Relaxed crystal structures

Mn2SCl2 (P-3m1), relaxed in r2SCAN+rVV10:
{"group": "P-3m1", "cell": {"a": 3.656, "c": 8.763}, "sites": [["S", "1a", 0, 0, 0], ["Mn", "2d", "1/3", "2/3", 0.1691], ["Cl", "2d", "1/3", "2/3", 0.6722]]}

Mn2PtS3Cl2 (P-3m1), relaxed in r2SCAN+rVV10:
{"group": "P-3m1", "cell": {"a": 3.586, "c": 14.283}, "sites": [["S", "1a", 0, 0, 0], ["Mn", "2d", "1/3", "2/3", 0.1059], ["Cl", "2d", "1/3", "2/3", 0.7949], ["S", "2d", "1/3", "2/3", 0.4153], ["Pt", "1b", 0, 0, 0.5]]}

MnS (P-3m1), relaxed in r2SCAN+rVV10:
{"group": "P-3m1", "cell": {"a": 4.187, "c": 5.277}, "sites": [["Mn", "2d", "1/3", "2/3", 0.2409], ["S", "2d", "1/3", "2/3", 0.7479]]}

MnS (R-3m), relaxed in r2SCAN+rVV10:
{"group": "R-3m", "cell": {"a": 4.01, "c": 18.045}, "sites": [["Mn", "6c", 0, 0, 0.3874], ["S", "6c", 0, 0, 0.2508]]}

MnPtTe2S (P-3m1), relaxed in r2SCAN+rVV10:
{"group": "P-3m1", "cell": {"a": 4.052, "c": 16.52}, "sites": [["Mn", "2d", "1/3", "2/3", 0.0642], ["S", "2d", "1/3", "2/3", 0.9139], ["Te", "2d", "1/3", "2/3", 0.2586], ["Pt", "2c", 0, 0, 0.3409], ["Te", "2d", "1/3", "2/3", 0.5777]]}

CoMn2S2Br2 (P-4m2), relaxed in r2SCAN+rVV10:
{"group": "P-4m2", "cell": {"a": 3.833, "c": 11.28}, "sites": [["Co", "1a", 0, 0, 0], ["S", "2g", 0, 0.5, 0.111], ["Mn", "2f", 0.5, 0.5, 0.2364], ["Br", "2g", 0, 0.5, 0.6238]]}

Co2Mn3S4Br2 (P-4m2), relaxed in r2SCAN+rVV10:
{"group": "P-4m2", "cell": {"a": 3.806, "c": 16.725}, "sites": [["Mn", "1a", 0, 0, 0], ["S", "2g", 0, 0.5, 0.0849], ["Co", "2f", 0.5, 0.5, 0.1603], ["S", "2g", 0, 0.5, 0.7643], ["Mn", "2e", 0, 0, 0.321], ["Br", "2g", 0, 0.5, 0.416]]}

Co3Mn4S6Br2 (P-4m2), relaxed in r2SCAN+rVV10:
{"group": "P-4m2", "cell": {"a": 3.784, "c": 22.211}, "sites": [["Co", "1a", 0, 0, 0], ["S", "2g", 0, 0.5, 0.0566], ["Co", "2f", 0.5, 0.5, 0.113], ["S", "2g", 0, 0.5, 0.8298], ["Mn", "2e", 0, 0, 0.2347], ["S", "2g", 0, 0.5, 0.2994], ["Mn", "2f", 0.5, 0.5, 0.3642], ["Br", "2g", 0, 0.5, 0.5637]]}

Co4Mn5S8Cl2 (P-4m2), relaxed in r2SCAN+rVV10:
{"group": "P-4m2", "cell": {"a": 3.763, "c": 27.056}, "sites": [["Mn", "1a", 0, 0, 0], ["S", "2g", 0, 0.5, 0.0532], ["Co", "2f", 0.5, 0.5, 0.1005], ["S", "2g", 0, 0.5, 0.8529], ["Co", "2e", 0, 0, 0.1938], ["S", "2g", 0, 0.5, 0.2412], ["Mn", "2f", 0.5, 0.5, 0.2945], ["S", "2g", 0, 0.5, 0.652], ["Mn", "2e", 0, 0, 0.4017], ["Cl", "2g", 0, 0.5, 0.4533]]}

Co4Mn5S8Cl2 (Pmm2), relaxed in r2SCAN+rVV10:
{"group": "Pmm2", "cell": {"a": 3.803, "b": 3.803, "c": 26.698}, "sites": [["Cl", "1c", 0.5, 0, 0.0467], ["Mn", "1a", 0, 0, 0.099], ["S", "1b", 0, 0.5, 0.1527], ["Mn", "1d", 0.5, 0.5, 0.2059], ["S", "1c", 0.5, 0, 0.2587], ["Co", "1a", 0, 0, 0.3061], ["S", "1b", 0, 0.5, 0.3531], ["Co", "1d", 0.5, 0.5, 0.4], ["S", "1c", 0.5, 0, 0.4468], ["Co", "1a", 0, 0, 0.4936], ["S", "1b", 0, 0.5, 0.5405], ["Co", "1d", 0.5, 0.5, 0.5875], ["S", "1c", 0.5, 0, 0.6349], ["Mn", "1a", 0, 0, 0.6877], ["S", "1b", 0, 0.5, 0.7408], ["Mn", "1d", 0.5, 0.5, 0.794], ["S", "1c", 0.5, 0, 0.8474], ["Mn", "1a", 0, 0, 0.9012], ["Cl", "1b", 0, 0.5, 0.9535]]}
